Ca2Pt5AuAl4 (Cmmm)

Ca2Pt5AuAl4 was derived from CaPt3Al2 (P6/mmm; itself a constructed crystal) by replacing 16.7% of the Pt by Au in an ordered pattern.

We optimised the atoms and lattice with plane-wave r2SCAN, keeping the symmetry. For comparison we relaxed it with the hybrid HSE06 and PBEsol.

Computing times, on virtual CPUs of a shared AMD EPYC server
Method | k-points | One run
r2SCAN | 6×6×4 | 80 s on 1 CPU
PBEsol | 6×6×4 | 53 s on 1 CPU
r2SCAN+D3(BJ)-ATM | 6×6×4 | 49 s on 1 CPU
HSE06 | 6×6×4 | 93 s on 6 CPUs
One run is the wall time to compute the 12-atom cell from scratch, at fixed geometry with those k-points, plus any analysis of its bands, orbitals and charges, which differs between methods.

HSE06 tends to make a metal's bands too wide and its moments too large, so a GGA is often nearer to measurement. The density of states is a broadened average over interpolated bands, and can be 20% or more from the value at the Fermi level itself.

The crystal is orthorhombic (Cmmm). Its primitive cell in extended XYZ format, in Å:
12
Lattice="5.5935 0 0 -2.7967 4.8821 0 0 0 7.8627" pbc="T T T"
Al 0 3.202 7.843
Al 0 3.202 3.951
Al 2.797 1.68 7.843
Al 2.797 1.68 3.951
Ca 0 0 7.782
Ca 0 0 4.012
Au 2.797 0 1.966
Pt 2.797 0 5.897
Pt 1.398 2.441 1.966
Pt 1.398 2.441 5.897
Pt -1.398 2.441 1.966
Pt -1.398 2.441 5.897

At 0 K, r2SCAN finds no imaginary vibration at the zone centre, though the machine-learned potential PET-OMAD-S finds it unstable, with imaginary vibration in a supercell of 48 atoms (down to 30i cm⁻¹).

Property | r2SCAN | HSE06 | PBEsol
Formation energy (eV/atom) | −1.029 | −1.079 | −0.946
Volume per atom (Å³) | 17.89 | 17.92 | 17.67
Bulk modulus (GPa) | n/a | n/a | 139
Density of states within 0.4 eV of E_F (states/eV per atom) | 0.28 | 0.24 | 0.31
Shear modulus (GPa) | n/a | n/a | 68
Debye temperature from elasticity (K) | n/a | n/a | 323

It has no band gap in r2SCAN. It has none in HSE06 either. With 8×8×5 k-points in place of 6×6×4, r2SCAN gives a density of states within 0.4 eV of E_F of 0.35 states/eV per atom.